Relaxed point defects in Ba3BeO4 (R-3c)

Each is one defect in a periodic cell, named by the atoms that it adds and removes. Nearby atoms may have rearranged, and its site needn't be the most stable one. Unless it was free, the lattice is the bulk crystal's, which may come from another functional.

One interstitial Au atom (AuBa24Be8O32, charge +3), loosely relaxed in r2SCAN:
65
Lattice="0 8.8854 5.4887 7.695 -4.4427 5.4887 7.695 4.4427 -5.4887" pbc="T T T"
O 9.258 4.42 -1.795
Be 7.704 4.441 -1.663
Ba 9.394 7.193 -1.598
O 7.019 5.823 -1.463
Ba 9.232 1.698 -1.441
O 6.957 3.118 -1.356
Ba 4.656 4.472 -1.352
O 0.013 0.042 0.024
O 3.909 6.684 -0.021
O 11.441 6.32 0.343
Ba 8.916 4.851 0.763
Ba 2.348 -0.51 1.252
O 12.256 1.129 1.344
Ba 14.69 2.223 1.318
O 2.289 2.258 1.27
O 9.854 2.406 1.258
Ba 2.338 4.955 1.277
Ba 10.791 8.884 1.34
O 8.488 10.179 1.343
Ba 9.997 -0.41 1.372
Be 3.846 2.239 1.36
Be 11.373 2.389 1.404
O 4.645 3.586 1.392
O 8.397 7.459 1.362
Be 7.681 8.846 1.413
Ba 6.193 11.587 1.401
O 4.609 0.867 1.464
Ba 6.894 2.088 1.453
O 6.119 8.887 1.517
Ba 5.901 6.245 1.626
O 12.248 3.709 1.651
Au 11.317 5.576 2.228
O 11.57 -2.122 2.731
O 0.105 4.43 2.711
O 11.556 11.028 2.727
O 7.579 4.428 2.873
O 9.242 0.064 4.045
Ba 9.359 2.761 4.027
O 3.11 7.971 4.019
Ba 9.279 -2.645 4.089
Ba 4.523 -0.094 4.094
Be 7.679 0.031 4.098
O 6.872 1.376 4.118
Be 3.87 6.615 4.147
Ba 0.774 6.676 4.127
Ba 8.466 6.656 4.126
Ba 13.179 9.347 4.059
Ba 5.405 9.389 4.148
O 6.896 -1.326 4.162
Ba 5.464 3.908 4.212
O 3.102 5.242 4.161
O 10.957 5.242 4.216
O 5.434 6.618 4.212
O 10.848 7.948 4.176
Ba 13.387 3.903 4.296
O 13.257 6.646 4.315
Be 11.728 6.689 4.291
O 7.702 8.86 5.467
Ba 6.463 1.709 6.741
O 8.601 3.11 6.807
Be 7.78 4.45 6.832
O 8.529 5.822 6.827
Ba 6.172 7.1 6.833
O 6.21 4.384 6.859
Ba 10.864 4.482 6.895

One interstitial Au atom (AuBa24Be8O32, charge +1), loosely relaxed in r2SCAN:
65
Lattice="0 8.8854 5.4887 7.695 -4.4427 5.4887 7.695 4.4427 -5.4887" pbc="T T T"
O 3.858 2.222 -2.684
O 9.207 4.43 -1.719
Ba 9.228 1.628 -1.459
Be 7.655 4.446 -1.522
O 6.945 5.821 -1.382
Ba 9.272 7.183 -1.428
Ba 4.59 4.446 -1.338
O 6.939 3.105 -1.225
O 11.507 6.54 0.251
Ba 9.327 4.524 0.838
O 12.309 3.504 1.198
Ba 2.318 -0.478 1.319
O 4.602 0.868 1.347
O 2.274 2.262 1.347
O 8.443 7.539 1.296
Be 7.671 8.892 1.348
Ba 10.815 8.993 1.301
Ba 9.961 -0.511 1.412
Ba 6.879 2.072 1.407
O 9.954 2.135 1.359
Be 3.829 2.236 1.382
Be 11.542 2.169 1.364
Ba 14.652 2.195 1.382
Ba 2.349 4.96 1.389
Ba 6.074 6.218 1.389
O 6.108 8.899 1.396
O 8.467 10.244 1.372
Ba 6.161 11.652 1.443
O 12.339 0.834 1.511
O 4.633 3.578 1.469
Au 11.293 5.998 2.215
O 7.659 4.407 2.765
O 0.041 4.456 2.774
O 6.934 -1.339 4.043
Ba 8.476 6.683 4.036
O 3.083 7.969 4.03
Ba 4.565 -0.081 4.131
Be 7.716 0.009 4.1
O 6.919 1.364 4.088
Ba 9.356 2.709 4.056
Ba 5.457 3.934 4.13
Ba 13.202 3.993 4.145
Be 3.856 6.617 4.095
O 5.422 6.602 4.093
Ba 0.715 6.71 4.138
Ba 5.4 9.334 4.098
Ba 13.165 9.407 4.102
Ba 9.271 -2.671 4.151
O 9.269 0.039 4.204
O 3.072 5.257 4.168
O 10.887 5.426 4.172
O 13.206 6.739 4.403
Be 11.668 6.843 4.355
O 10.823 8.133 4.385
O 7.671 8.837 5.432
O 7.723 -4.393 5.488
O 11.585 2.266 5.458
Ba 6.44 1.676 6.691
O 8.579 3.096 6.815
O 6.197 4.39 6.843
Be 7.763 4.44 6.823
O 8.521 5.802 6.795
Ba 6.176 7.098 6.814
Ba 10.85 4.463 6.882
O 3.864 6.646 8.222

One interstitial Au atom (AuBa24Be8O32, charge -1), relaxed in r2SCAN:
65
Lattice="0 8.8854 5.4887 7.695 -4.4427 5.4887 7.695 4.4427 -5.4887" pbc="T T T"
Ba 6.269 3.114 -3.698
O 3.882 2.205 -2.68
O 9.195 4.437 -1.465
Ba 9.165 7.161 -1.455
O 6.819 5.774 -1.384
Ba 9.179 1.611 -1.343
Be 7.655 4.461 -1.298
O 6.876 3.116 -1.159
Ba 4.448 4.413 -1.186
O 7.686 -0.036 0.427
Au 5.977 9.326 0.651
O 12.257 3.548 1.041
O 8.65 7.509 1.13
Be 11.499 2.196 1.238
Ba 14.678 2.273 1.157
O 2.184 2.214 1.264
Be 3.74 2.22 1.348
Ba 9.912 4.978 1.259
Ba 10.959 8.86 1.259
O 8.733 10.318 1.265
Ba 2.27 -0.575 1.36
Ba 9.998 -0.511 1.438
O 4.53 0.874 1.378
O 12.342 0.883 1.369
Ba 6.913 2.202 1.396
O 9.964 2.211 1.434
O 4.516 3.582 1.37
Ba 2.185 4.981 1.372
Ba 6.211 6.282 1.355
Be 8.12 8.905 1.671
O 7.632 4.503 2.661
O 11.53 11.024 2.795
O 7.45 8.851 3.033
Ba 12.793 3.724 3.61
O 12.915 6.627 3.578
Ba 4.538 -0.008 4.013
O 6.916 1.336 4.01
Ba 5.325 3.985 3.98
O 10.615 5.232 3.974
O 2.942 5.264 4.029
Be 11.422 6.578 3.986
Ba 9.253 -2.769 4.091
O 6.935 -1.374 4.072
Be 7.706 -0.011 4.052
O 9.267 -0.007 4.149
Ba 9.192 2.734 4.064
Be 3.699 6.637 4.06
O 5.258 6.64 4.103
O 2.9 7.979 4.056
Ba 13.012 9.205 4.104
Ba 0.523 6.522 4.175
Ba 8.306 6.717 4.174
Ba 5.334 9.328 4.25
O 10.679 7.94 4.276
O 3.828 2.212 5.308
O 11.502 2.247 5.493
O 15.32 8.842 5.459
Ba 6.118 1.723 6.68
O 8.411 3.052 6.741
O 6.084 4.43 6.718
Be 7.635 4.407 6.8
Ba 10.672 4.415 6.859
O 8.427 5.75 6.916
Ba 6.126 7.099 6.934
O 7.586 -0.055 8.08

One interstitial Au atom (AuBa24Be8O32, charge -3), loosely relaxed in r2SCAN:
65
Lattice="0 8.8854 5.4887 7.695 -4.4427 5.4887 7.695 4.4427 -5.4887" pbc="T T T"
O 3.83 2.256 -2.245
O 9.232 4.451 -1.757
Ba 9.334 7.148 -1.623
Be 7.687 4.461 -1.537
O 6.962 5.848 -1.483
Ba 9.44 1.7 -1.427
Ba 4.589 4.543 -1.26
O 6.955 3.138 -1.236
Ba 5.97 8.394 -0.904
O 11.695 2.547 -0.184
O 15.288 0.126 0.086
O 3.946 6.742 0.198
Ba 9.665 4.717 0.829
Be 11.258 1.964 1.167
Ba 10.811 8.79 1.225
Ba 2.264 -0.489 1.258
O 4.646 0.915 1.281
Ba 7.014 2.157 1.32
O 2.335 2.292 1.339
Be 3.891 2.282 1.329
O 8.415 7.535 1.295
O 8.48 10.253 1.257
O 9.699 2.034 1.426
Ba 14.28 2.331 1.355
Ba 2.27 5.03 1.372
Ba 5.973 11.678 1.4
Ba 9.912 -0.661 1.509
O 4.674 3.623 1.462
Be 7.718 8.928 1.472
Ba 6.115 6.162 1.588
O 12.171 0.767 1.679
O 6.176 8.934 1.693
O 7.738 4.423 2.726
Au 11.433 4.744 3.025
O 10.877 8.19 3.786
Ba 4.619 0.047 3.859
O 6.94 -1.274 3.994
O 3.033 5.262 4.02
Ba 8.721 6.661 4.022
O 13.38 6.851 4.021
Ba 13.104 9.56 4.005
Be 7.711 0.072 4.118
O 6.942 1.423 4.062
Ba 9.36 2.689 4.053
Ba 5.469 3.876 4.098
Be 3.811 6.609 4.103
O 5.376 6.593 4.101
Ba 0.671 6.76 4.117
O 3.055 7.973 4.132
Ba 5.419 9.374 4.173
Ba 9.212 -2.632 4.276
O 9.264 0.043 4.277
Be 11.78 6.906 4.321
O 3.809 2.13 5.272
O 7.782 8.816 5.367
O 11.433 6.603 5.796
O 6.135 4.42 6.718
Ba 6.186 7.079 6.665
Be 7.7 4.395 6.833
Ba 6.046 1.772 6.894
O 8.47 3.046 6.886
O 8.461 5.746 6.91
Ba 10.835 4.482 6.978
O 3.879 6.653 7.765
O 7.69 0.018 8.16

One interstitial Au atom (AuBa24Be8O32, charge -2, atomic moments summing to 0.4 μB), relaxed in r2SCAN:
65
Lattice="0 8.8854 5.4887 7.695 -4.4427 5.4887 7.695 4.4427 -5.4887" pbc="T T T"
Ba 6.234 3.052 -3.687
O 3.805 2.27 -2.545
O 9.2 4.44 -1.452
Ba 9.173 1.596 -1.356
O 6.821 5.768 -1.413
Ba 9.102 7.225 -1.388
Be 7.657 4.455 -1.313
O 6.88 3.107 -1.163
Ba 4.46 4.432 -1.18
O 7.673 -0.032 0.407
Au 6.053 9.297 0.595
O 12.262 3.526 1.019
Be 11.496 2.183 1.234
Ba 14.675 2.242 1.19
O 2.175 2.208 1.282
Ba 9.924 4.97 1.258
O 8.795 7.437 1.282
Ba 11.016 8.826 1.3
O 8.842 10.286 1.287
Ba 2.257 -0.578 1.36
O 4.527 0.864 1.379
O 12.328 0.862 1.367
Be 3.73 2.207 1.353
Ba 6.912 2.21 1.385
O 9.961 2.199 1.431
O 4.516 3.565 1.363
Ba 2.193 4.965 1.365
Ba 6.212 6.348 1.351
Ba 9.983 -0.513 1.451
Be 8.164 8.873 1.642
O 7.622 4.502 2.648
O 11.548 11.032 2.824
O 7.431 8.857 2.99
O 12.874 6.649 3.502
Ba 12.784 3.743 3.622
Ba 4.528 -0.001 4.008
O 6.905 1.34 3.984
Ba 5.316 3.989 3.958
O 10.59 5.245 3.98
O 2.946 5.264 4.006
Be 11.407 6.586 3.989
Ba 9.228 -2.769 4.121
O 6.925 -1.367 4.073
Be 7.697 -0.005 4.054
Ba 9.186 2.748 4.053
Be 3.697 6.638 4.073
O 5.256 6.641 4.141
Ba 8.308 6.727 4.142
O 2.901 7.979 4.075
Ba 13.012 9.211 4.11
O 9.253 0.011 4.158
Ba 0.518 6.496 4.178
Ba 5.324 9.346 4.219
O 10.684 7.954 4.315
O 3.828 2.212 5.272
O 11.487 2.259 5.501
O 15.299 8.8 5.456
Ba 6.122 1.729 6.638
O 8.411 3.06 6.714
O 6.098 4.444 6.704
Be 7.644 4.417 6.791
Ba 10.684 4.45 6.875
O 8.424 5.767 6.924
Ba 6.109 7.105 6.922
O 7.586 -0.037 7.969

One interstitial Au atom (AuBa24Be8O32, atomic moments summing to 0.8 μB), relaxed in r2SCAN:
65
Lattice="0 8.8854 5.4887 7.695 -4.4427 5.4887 7.695 4.4427 -5.4887" pbc="T T T"
O 3.854 2.206 -2.616
O 9.265 4.369 -1.537
Ba 9.228 7.152 -1.452
Ba 9.264 1.594 -1.416
Be 7.702 4.383 -1.425
O 6.957 5.752 -1.378
O 6.947 3.037 -1.279
Ba 4.602 4.42 -1.318
O 15.346 0.033 -0.015
O 3.919 6.668 -0.016
Ba 9.704 4.672 1.015
Ba 10.762 9.219 1.021
O 9.929 2.122 1.327
Ba 14.588 2.185 1.341
O 12.236 3.525 1.265
Ba 6.159 6.245 1.343
O 8.499 7.608 1.267
O 8.44 10.309 1.325
Ba 2.251 -0.455 1.357
O 4.625 0.84 1.392
Ba 6.957 2.144 1.36
O 2.29 2.219 1.391
Be 3.855 2.203 1.391
Be 11.504 2.152 1.362
O 4.65 3.551 1.394
Ba 2.349 4.922 1.356
Be 7.678 8.931 1.359
Ba 9.949 -0.547 1.479
O 12.317 0.839 1.52
O 6.132 8.886 1.508
Ba 6.118 11.631 1.476
Au 11.535 6.637 2.154
O 7.734 4.435 2.706
Ba 4.579 -0.058 4.043
O 6.969 1.365 3.962
Ba 5.454 3.962 4.037
Ba 13.043 4.02 4.022
O 3.025 5.32 3.955
Ba 8.532 6.668 4.024
Ba 13.08 9.253 4.017
O 6.926 -1.325 4.107
Be 7.737 0.004 4.068
Ba 9.371 2.746 4.075
O 5.376 6.628 4.109
Ba 0.625 6.711 4.078
Be 3.819 6.667 4.065
Ba 9.257 -2.7 4.168
O 9.282 0.022 4.208
O 3.031 7.995 4.207
Ba 5.399 9.335 4.163
O 10.73 5.296 4.525
Be 11.554 6.649 4.467
O 13.138 6.612 4.517
O 10.794 8.039 4.524
O 3.852 2.204 5.311
O 7.686 8.802 5.471
Ba 6.471 1.606 6.516
O 8.578 3.07 6.815
O 6.209 4.368 6.758
Be 7.765 4.42 6.848
Ba 6.199 7.075 6.83
Ba 10.885 4.417 6.968
O 8.5 5.78 6.998
O 7.675 0.007 8.193
O 3.849 6.617 8.195

One interstitial Au atom (AuBa24Be8O32, charge +2, atomic moments summing to 0.9 μB), loosely relaxed in r2SCAN:
65
Lattice="0 8.8854 5.4887 7.695 -4.4427 5.4887 7.695 4.4427 -5.4887" pbc="T T T"
O 9.241 4.417 -1.791
Be 7.69 4.439 -1.637
Ba 9.361 7.194 -1.566
Ba 9.24 1.686 -1.445
Ba 4.636 4.464 -1.358
O 7.001 5.818 -1.441
O 6.95 3.114 -1.324
O 0.027 0.032 0.007
O 3.899 6.692 -0.027
O 11.449 6.352 0.298
Ba 8.968 4.829 0.78
Ba 2.347 -0.511 1.255
Ba 14.709 2.209 1.332
O 2.286 2.261 1.287
O 9.897 2.384 1.271
Ba 2.337 4.969 1.288
O 8.402 7.467 1.335
Ba 10.006 -0.419 1.389
O 4.609 0.867 1.441
O 12.281 1.062 1.372
Ba 6.889 2.078 1.443
Be 3.841 2.238 1.367
Be 11.43 2.351 1.395
O 4.639 3.584 1.41
Be 7.677 8.849 1.393
Ba 10.786 8.888 1.368
O 8.487 10.184 1.353
Ba 6.179 11.594 1.411
O 6.115 8.89 1.489
O 12.318 3.663 1.557
Ba 5.928 6.246 1.581
Au 11.298 5.641 2.209
O 0.103 4.447 2.729
O 11.558 11.039 2.728
O 11.567 -2.146 2.753
O 7.591 4.417 2.862
Ba 9.366 2.771 4.021
O 3.104 7.962 4.015
Ba 9.28 -2.657 4.092
Ba 4.527 -0.1 4.096
Be 7.685 0.031 4.101
O 9.246 0.068 4.089
O 6.88 1.378 4.103
Be 3.868 6.609 4.144
Ba 0.76 6.686 4.127
Ba 8.471 6.658 4.111
Ba 5.4 9.379 4.131
Ba 13.18 9.362 4.073
O 6.904 -1.325 4.153
Ba 5.467 3.917 4.19
O 3.096 5.239 4.188
O 10.934 5.283 4.201
O 5.432 6.612 4.192
Ba 13.349 3.922 4.254
Be 11.704 6.726 4.294
O 13.24 6.667 4.329
O 10.843 8.005 4.272
O 7.696 8.866 5.469
Ba 6.463 1.677 6.73
O 8.592 3.104 6.806
O 6.2 4.373 6.85
Be 7.77 4.442 6.83
O 8.515 5.814 6.822
Ba 6.165 7.097 6.834
Ba 10.854 4.492 6.894
